Relaxed crystal structures

Ca2YSe3 (P-3m1), relaxed in r2SCAN+rVV10:
{"group": "P-3m1", "cell": {"a": 4.108, "c": 10.186}, "sites": [["Ca", "2d", "1/3", "2/3", 0.3328], ["Y", "1a", 0, 0, 0], ["Se", "1b", 0, 0, 0.5], ["Se", "2d", "1/3", "2/3", 0.8367]]}

HgPt2Se3 (P-3m1), relaxed in r2SCAN+rVV10:
{"group": "P-3m1", "cell": {"a": 7.391, "c": 5.32}, "sites": [["Hg", "2d", "1/3", "2/3", 0.3478], ["Pt", "1a", 0, 0, 0], ["Pt", "3e", 0.5, 0, 0], ["Se", "6i", 0.172, 0.828, 0.7584]]}

HgNi2Se3 (P-3m1), relaxed in r2SCAN+rVV10:
{"group": "P-3m1", "cell": {"a": 6.991, "c": 5.287}, "sites": [["Hg", "2d", "1/3", "2/3", 0.3407], ["Ni", "1a", 0, 0, 0], ["Ni", "3e", 0.5, 0, 0], ["Se", "6i", 0.1716, 0.8284, 0.7733]]}

NbNi2Se3 (P21/m), relaxed in PBEsol:
{"group": "P2_1/m", "cell": {"a": 6.824, "b": 3.526, "c": 9.873, "beta": 106.08}, "sites": [["Ni", "2e", 0.0596, 0.25, 0.4338], ["Ni", "2e", 0.5909, 0.25, 0.0883], ["Nb", "2e", 0.2238, 0.25, 0.704], ["Se", "2e", 0.5882, 0.25, 0.8469], ["Se", "2e", 0.7113, 0.25, 0.4872], ["Se", "2e", 0.9542, 0.25, 0.1806]]}

BaY2Se3 (P-3m1), relaxed in r2SCAN+rVV10:
{"group": "P-3m1", "cell": {"a": 4.183, "c": 10.638}, "sites": [["Ba", "1a", 0, 0, 0], ["Y", "2d", "1/3", "2/3", 0.3501], ["Se", "1b", 0, 0, 0.5], ["Se", "2d", "1/3", "2/3", 0.8002]]}

Pt2SnSe3 (P-3m1), relaxed in r2SCAN+rVV10:
{"group": "P-3m1", "cell": {"a": 7.561, "c": 5.117}, "sites": [["Sn", "2d", "1/3", "2/3", 0.3361], ["Pt", "1a", 0, 0, 0], ["Pt", "3e", 0.5, 0, 0], ["Se", "6i", 0.1723, 0.8277, 0.7534]]}
